Relaxed structures: Cmcm BaZnOS(010) on Pm-3m KMgF3(100)

2 cells of BaZnOS(010) on 3 of KMgF3(100), with [100] along [010]; the film is strained by +0.5% and −2.8% in the plane and +0.7% along its normal. The learned potential PET-MAD placed the film on the substrate, for up to three pairs of terminations. DFT then relaxed up to 6 Å on each side of the interface, with the rest of the substrate held and the rest of the film rigid, and the same atoms of each slab alone.

The interface (12 Ba, 45 F, 15 K, 15 Mg, 12 O, 12 S and 12 Zn atoms), relaxed in r2SCAN+rVV10:
123
Lattice="3.95 0 0 0 11.85 0 0 0 51.2" pbc="T T F"
F 1.971 1.975 6.532
F 1.971 5.925 6.532
F 1.971 9.875 6.532
K 3.949 -0.001 6.607
K 3.949 3.949 6.607
K 3.949 7.899 6.607
F 1.974 0 8.527
Mg 1.972 1.975 8.511
F 3.948 1.975 8.526
F 1.974 3.95 8.527
Mg 1.972 5.925 8.511
F 3.948 5.925 8.526
F 1.974 7.9 8.527
Mg 1.972 9.875 8.511
F 3.948 9.875 8.526
F 1.973 1.975 10.504
K 3.947 3.946 10.515
F 1.973 5.925 10.504
K 3.947 7.896 10.515
F 1.973 9.875 10.504
K 3.947 11.846 10.515
F 1.975 0 12.489
F 0 1.975 12.489
Mg 1.975 1.975 12.489
F 1.975 3.95 12.489
F 0 5.925 12.489
Mg 1.975 5.925 12.489
F 1.975 7.9 12.489
F 0 9.875 12.489
Mg 1.975 9.875 12.489
K 0 0 14.464
F 1.975 1.975 14.464
K 0 3.95 14.464
F 1.975 5.925 14.464
K 0 7.9 14.464
F 1.975 9.875 14.464
F 1.975 0 16.439
F 0 1.975 16.439
Mg 1.975 1.975 16.439
F 1.975 3.95 16.439
F 0 5.925 16.439
Mg 1.975 5.925 16.439
F 1.975 7.9 16.439
F 0 9.875 16.439
Mg 1.975 9.875 16.439
K 0 0 18.414
F 1.975 1.975 18.414
K 0 3.95 18.414
F 1.975 5.925 18.414
K 0 7.9 18.414
F 1.975 9.875 18.414
F 1.976 0.022 20.412
F 0.001 1.984 20.423
Mg 1.976 1.999 20.41
F 1.976 3.951 20.365
F 0.001 5.92 20.422
Mg 1.976 5.904 20.41
F 1.976 7.882 20.412
F 0 9.876 20.374
Mg 1.975 9.877 20.369
F 1.976 9.88 22.311
K 0.001 0.071 22.361
F 1.976 2.122 22.429
F 1.976 5.782 22.428
K 0.001 7.835 22.356
K 0.002 3.953 22.459
F 1.976 7.953 24.088
F 1.976 11.804 24.097
Mg 1.976 9.878 24.217
Mg 1.977 1.922 24.426
F 0.002 2.021 24.379
F 0.002 5.891 24.38
Mg 1.977 5.989 24.424
F 0.001 9.878 24.759
F 1.977 3.958 25.015
S 1.982 0.96 26.879
S 1.982 6.977 26.875
Ba 1.982 3.968 27.81
Zn 0.007 1.002 28.013
Zn 0.007 6.937 28.011
Ba 1.982 9.894 28.041
O 0.007 2.52 29.263
O 0.007 5.422 29.265
O 0.007 8.44 29.314
O 0.007 11.352 29.319
Ba 1.982 1.035 30.641
Zn 0.007 3.97 30.566
Ba 1.982 6.903 30.64
Zn 0.007 9.895 30.64
S 1.982 3.969 31.802
S 1.982 9.894 31.823
S 0.007 1.007 33.236
S 0.007 6.932 33.236
Ba 0.008 3.968 34.377
Ba 0.008 9.893 34.377
Zn 1.982 1.006 34.452
Zn 1.982 6.931 34.452
O 1.98 5.449 35.742
O 1.98 11.374 35.742
O 1.984 2.484 35.75
O 1.984 8.409 35.75
Zn 1.982 3.969 37.038
Zn 1.982 9.894 37.038
Ba 0.007 1.006 37.115
Ba 0.007 6.931 37.115
S 0.008 3.969 38.256
S 0.008 9.894 38.256
S 1.982 1.007 39.701
S 1.982 6.932 39.701
Zn 0.007 1.007 40.893
Ba 1.986 3.97 40.864
Zn 0.007 6.932 40.893
Ba 1.986 9.895 40.864
O 0.006 2.463 42.214
O 0.002 5.472 42.206
O 0.006 8.388 42.214
O 0.002 11.397 42.206
Ba 1.983 1.004 43.5
Zn 0.005 3.969 43.526
Ba 1.983 6.929 43.5
Zn 0.005 9.894 43.526
S 1.981 3.969 44.705
S 1.981 9.894 44.705

The strained slab of Cmcm BaZnOS(010) alone (12 Ba, 12 O, 12 S and 12 Zn atoms), relaxed in r2SCAN+rVV10:
48
Lattice="3.95 0 0 0 11.85 0 0 0 32" pbc="T T F"
S 1.983 1.011 7.054
S 1.982 6.938 7.055
Zn 0.007 1.011 8.231
Zn 0.007 6.938 8.231
Ba 1.985 3.972 8.258
Ba 1.985 9.897 8.26
O 0.006 2.518 9.548
O 0.009 5.431 9.545
O 0.01 11.355 9.548
O 0.006 8.443 9.55
Ba 1.983 1.012 10.885
Zn 0.009 3.975 10.868
Ba 1.984 6.937 10.885
Zn 0.009 9.9 10.87
S 1.984 3.973 12.066
S 1.984 9.898 12.067
S 0.009 1.011 13.476
S 0.009 6.936 13.476
Ba 0.009 3.973 14.617
Ba 0.009 9.898 14.617
Zn 1.984 1.011 14.693
Zn 1.984 6.936 14.693
O 1.986 2.488 15.991
O 1.982 5.453 15.983
O 1.986 8.413 15.991
O 1.982 11.378 15.983
Zn 1.984 3.974 17.279
Zn 1.984 9.899 17.279
Ba 0.009 1.01 17.356
Ba 0.009 6.935 17.356
S 0.009 3.973 18.497
S 0.009 9.898 18.497
S 1.984 1.011 19.942
S 1.984 6.936 19.942
Zn 0.009 1.011 21.134
Ba 1.988 3.975 21.105
Zn 0.009 6.936 21.134
Ba 1.988 9.9 21.105
O 0.004 5.476 22.447
O 0.004 11.401 22.447
O 0.008 2.468 22.455
O 0.008 8.393 22.455
Ba 1.985 1.009 23.741
Ba 1.985 6.934 23.741
Zn 0.007 3.974 23.767
Zn 0.007 9.899 23.767
S 1.983 3.974 24.946
S 1.983 9.899 24.946

The interface (12 Ba, 45 F, 15 K, 15 Mg, 12 O, 12 S and 12 Zn atoms), relaxed in r2SCAN+rVV10:
123
Lattice="3.95 0 0 0 11.85 0 0 0 51.84" pbc="T T F"
F 1.966 0 6.641
F 3.947 1.976 6.641
F 1.966 3.949 6.641
F 3.947 5.926 6.641
F 1.966 7.9 6.641
F 3.947 9.876 6.641
Mg 1.971 1.976 6.75
Mg 1.971 5.926 6.75
Mg 1.971 9.876 6.75
K 3.947 3.949 8.634
K 3.947 7.899 8.634
K 3.947 11.849 8.634
F 1.974 1.975 8.689
F 1.974 5.925 8.689
F 1.974 9.875 8.689
F 1.971 0.001 10.662
Mg 1.976 1.976 10.67
F 3.948 1.974 10.662
F 1.971 3.95 10.662
Mg 1.976 5.926 10.67
F 3.948 5.925 10.662
F 1.971 7.901 10.662
Mg 1.976 9.876 10.67
F 3.948 9.874 10.662
K 0 0 12.65
F 1.975 1.975 12.65
K 0 3.95 12.65
F 1.975 5.925 12.65
K 0 7.9 12.65
F 1.975 9.875 12.65
F 1.975 0 14.625
F 0 1.975 14.625
Mg 1.975 1.975 14.625
F 1.975 3.95 14.625
F 0 5.925 14.625
Mg 1.975 5.925 14.625
F 1.975 7.9 14.625
F 0 9.875 14.625
Mg 1.975 9.875 14.625
K 0 0 16.6
F 1.975 1.975 16.6
K 0 3.95 16.6
F 1.975 5.925 16.6
K 0 7.9 16.6
F 1.975 9.875 16.6
F 1.975 0 18.575
F 0 1.975 18.575
Mg 1.975 1.975 18.575
F 1.975 3.95 18.575
F 0 5.925 18.575
Mg 1.975 5.925 18.575
F 1.975 7.9 18.575
F 0 9.875 18.575
Mg 1.975 9.875 18.575
F 1.971 1.958 20.518
K 3.949 3.969 20.521
K 3.95 11.818 20.541
F 1.975 5.974 20.577
K 0.001 7.909 20.582
F 1.977 9.839 20.601
F 3.942 1.967 22.437
F 1.973 3.95 22.431
Mg 1.968 1.972 22.46
F 1.975 11.843 22.505
F 0.001 5.936 22.567
Mg 1.976 5.914 22.584
F 0.004 9.864 22.628
Mg 1.98 9.883 22.64
F 1.982 7.9 22.686
K 3.948 0.127 24.432
F 1.951 2.018 24.384
K 3.939 3.859 24.351
F 1.968 5.73 24.566
K 0.028 7.858 24.56
F 1.978 10.027 24.663
S 2.217 1.725 27.35
S 2.188 7.633 27.352
Ba 2.187 10.598 28.443
Zn 0.236 1.721 28.513
Ba 2.193 4.687 28.499
Zn 0.214 7.642 28.514
O 0.23 0.204 29.797
O 0.231 3.237 29.808
O 0.218 6.138 29.816
O 0.216 9.16 29.791
Ba 2.203 1.712 31.14
Zn 0.222 4.682 31.134
Ba 2.193 7.649 31.149
Zn 0.221 10.607 31.115
S 2.197 4.681 32.331
S 2.196 10.604 32.324
S 0.222 1.717 33.748
S 0.222 7.642 33.748
Ba 0.222 4.678 34.889
Ba 0.222 10.603 34.889
Zn 2.197 1.717 34.965
Zn 2.197 7.642 34.965
O 2.195 0.234 36.255
O 2.199 3.194 36.263
O 2.195 6.159 36.255
O 2.199 9.119 36.263
Ba 0.222 1.716 37.627
Zn 2.197 4.679 37.55
Ba 0.222 7.641 37.627
Zn 2.197 10.604 37.55
S 0.222 4.679 38.768
S 0.222 10.604 38.768
S 2.197 1.717 40.213
S 2.197 7.642 40.213
Zn 0.222 1.717 41.406
Ba 2.2 4.681 41.377
Zn 0.222 7.642 41.406
Ba 2.2 10.606 41.377
O 0.216 0.257 42.718
O 0.221 3.173 42.726
O 0.216 6.182 42.718
O 0.221 9.098 42.726
Ba 2.198 1.714 44.012
Zn 0.219 4.679 44.039
Ba 2.198 7.639 44.012
Zn 0.219 10.604 44.039
S 2.195 4.679 45.217
S 2.195 10.604 45.217
